Relaxed point defects in Nb5Si3 (P63/mcm)

Each is one defect in a periodic cell, named by the atoms that it adds and removes. Nearby atoms may have rearranged, and its site needn't be the most stable one. Unless it was free, the lattice is the bulk crystal's, which may come from another functional.

One interstitial Ni atom (Nb40NiSi24), relaxed in r2SCAN with the lattice free:
65
Lattice="-7.4866 0 -5.1921 7.6034 0 -5.3602 0 -13.1742 0" pbc="T T T"
Nb -0.884 -11.452 -9.327
Si 1.583 -10.571 -9.304
Si 1.583 -2.587 -9.304
Nb -0.884 -1.706 -9.327
Si 0.914 -6.579 -9.158
Nb 3.836 -10.961 -7.971
Nb 3.836 -2.197 -7.971
Ni 0.094 -13.166 -7.923
Nb -3.647 -10.961 -7.875
Nb 0.094 -8.803 -7.923
Nb 0.094 -4.355 -7.923
Nb -3.647 -2.197 -7.875
Si 3.072 -13.166 -6.686
Nb 4.807 -8.215 -6.72
Si -0.725 -6.579 -6.688
Nb 4.807 -4.943 -6.72
Si -4.539 -13.166 -6.634
Si 2.389 -9.131 -6.604
Nb -2.75 -8.238 -6.622
Nb -2.75 -4.92 -6.622
Si 2.389 -4.027 -6.604
Nb 5.777 -13.166 -6.537
Nb 1.073 -11.452 -6.519
Si -1.395 -10.571 -6.542
Si -5.179 -9.18 -6.515
Nb 2.004 -6.579 -6.482
Si -5.179 -3.978 -6.515
Si -1.395 -2.587 -6.542
Nb 1.073 -1.706 -6.519
Nb -1.843 -13.166 -6.449
Nb -5.519 -6.579 -6.391
Nb 3.838 -10.963 -5.327
Nb 0.07 -8.739 -5.284
Nb 0.07 -4.419 -5.284
Nb 3.838 -2.195 -5.327
Nb -3.707 -11 -5.243
Nb -3.707 -2.158 -5.243
Nb 5.672 -6.579 -4.172
Nb 1.899 -13.166 -4.116
Nb -1.895 -6.579 -4.095
Nb -5.571 -13.166 -4.037
Si 4.603 -13.166 -3.968
Si 1.555 -10.549 -3.952
Si -2.235 -9.18 -3.971
Si 5.286 -9.131 -4.05
Si -2.235 -3.978 -3.971
Si 5.286 -4.027 -4.05
Si 1.555 -2.609 -3.952
Si -2.875 -13.166 -3.852
Nb -0.864 -11.509 -3.894
Nb -4.664 -8.238 -3.863
Nb 2.869 -8.215 -3.934
Si 0.844 -6.579 -3.895
Nb -4.664 -4.92 -3.863
Nb 2.869 -4.943 -3.934
Nb -0.864 -1.649 -3.894
Nb 0.036 -8.771 -2.647
Nb 0.036 -4.387 -2.647
Nb 0.936 -11.509 -1.399
Si -0.772 -6.579 -1.399
Nb 0.936 -1.649 -1.399
Si -1.483 -10.549 -1.341
Si -1.483 -2.609 -1.341
Nb 0.002 -8.739 -0.01
Nb 0.002 -4.419 -0.01
